Relaxed surfaces of Ga2S3 (Cc)

Miller indices refer to the conventional cell with roughly a = 6.4 Å, b = 11.3 Å, c = 6.4 Å, beta = 108.7°. A slab's termination, or an adsorbate's site, needn't be the most stable one. Unless it was free, the lattice is the bulk crystal's, which may come from another functional.

A (010) slab (8 Ga and 12 S atoms), relaxed in RPBE:
20
Lattice="6.5321 0 0 -2.0815 6.2821 0 0 0 23.8313" pbc="T T F"
S 2.212 0.857 6.944
S 4.295 4.066 7.177
Ga -1.776 6.203 7.519
Ga 3.12 0.249 8.957
S 5.393 0.972 8.973
Ga -1.091 3.334 8.997
S 1.124 4.099 9.035
S 2.104 0.869 10.868
Ga 2.173 3.106 10.92
S 4.365 4.021 10.995
S 1.098 4.021 12.836
Ga 5.439 3.106 12.911
S 5.37 0.869 12.964
Ga 2.175 3.334 14.834
S 4.39 4.099 14.796
Ga 6.386 0.249 14.875
S 2.127 0.972 14.859
Ga 1.49 6.203 16.313
S 1.029 4.066 16.654
S 5.478 0.857 16.888

A (010) slab with C added as an adsorbate (1 C, 8 Ga and 12 S atoms), relaxed in RPBE with the first 13 atoms held:
21
Lattice="6.5321 0 0 -2.0815 6.2821 0 0 0 23.8313" pbc="T T F"
S 2.212 0.857 5.694
S 4.295 4.066 5.927
Ga -1.776 6.203 6.269
Ga 3.12 0.249 7.707
S 5.393 0.972 7.723
Ga -1.091 3.334 7.747
S 1.124 4.099 7.785
S 2.104 0.869 9.618
Ga 2.173 3.106 9.67
S 4.365 4.021 9.745
S 1.098 4.021 11.586
S 5.37 0.869 11.714
Ga 5.439 3.106 11.661
S 2.255 0.636 12.846
Ga 6.447 0.224 13.551
S 4.481 4.167 13.569
Ga 2.159 3.624 13.852
C 2.554 1.651 14.132
Ga 3.838 0.555 15.261
S 6.005 1.102 15.568
S 1.187 4.692 15.599

A (010) slab with C added as an adsorbate (1 C, 8 Ga and 12 S atoms, net moment 2 μB), relaxed in RPBE with the first 13 atoms held:
21
Lattice="6.5321 0 0 -2.0815 6.2821 0 0 0 23.8313" pbc="T T F"
S 2.212 0.857 5.694
S 4.295 4.066 5.927
Ga -1.776 6.203 6.269
Ga 3.12 0.249 7.707
S 5.393 0.972 7.723
Ga -1.091 3.334 7.747
S 1.124 4.099 7.785
S 2.104 0.869 9.618
Ga 2.173 3.106 9.67
S 4.365 4.021 9.745
S 1.098 4.021 11.586
S 5.37 0.869 11.714
Ga 5.439 3.106 11.661
S 2.168 0.967 13.51
S 4.435 4.07 13.521
Ga 6.387 0.227 13.626
Ga 2.207 3.356 13.562
C 2.679 0.837 15.114
S 1.279 3.769 15.573
Ga 1.961 5.883 15.694
S 6.069 0.451 15.875

A (010) slab with C added as an adsorbate (1 C, 8 Ga and 12 S atoms), relaxed in RPBE with the first 13 atoms held:
21
Lattice="6.5321 0 0 -2.0815 6.2821 0 0 0 23.8313" pbc="T T F"
S 2.212 0.857 5.694
S 4.295 4.066 5.927
Ga -1.776 6.203 6.269
Ga 3.12 0.249 7.707
S 5.393 0.972 7.723
Ga -1.091 3.334 7.747
S 1.124 4.099 7.785
S 2.104 0.869 9.618
Ga 2.173 3.106 9.67
S 4.365 4.021 9.745
S 1.098 4.021 11.586
S 5.37 0.869 11.714
Ga 5.439 3.106 11.661
S 4.411 4.094 13.548
Ga 6.351 0.241 13.634
S 2.089 0.944 13.602
Ga 2.163 3.314 13.601
Ga 1.387 6.18 15.114
C 1.354 4.183 15.27
S 5.426 0.807 15.654
S 1.095 3.332 16.623

A (010) slab (8 Ga and 12 S atoms), relaxed in RPBE with the first 13 atoms held:
20
Lattice="6.5321 0 0 -2.0815 6.2821 0 0 0 23.8313" pbc="T T F"
S 2.212 0.857 5.694
S 4.295 4.066 5.927
Ga -1.776 6.203 6.269
Ga 3.12 0.249 7.707
S 5.393 0.972 7.723
Ga -1.091 3.334 7.747
S 1.124 4.099 7.785
S 2.104 0.869 9.618
Ga 2.173 3.106 9.67
S 4.365 4.021 9.745
S 1.098 4.021 11.586
S 5.37 0.869 11.714
Ga 5.439 3.106 11.661
Ga 2.175 3.081 13.534
S 1.636 0.81 13.71
S 4.434 3.635 13.681
Ga 5.613 1.326 13.919
Ga 1.025 6.006 15.076
S 0.932 3.799 15.338
S 4.973 0.61 15.926
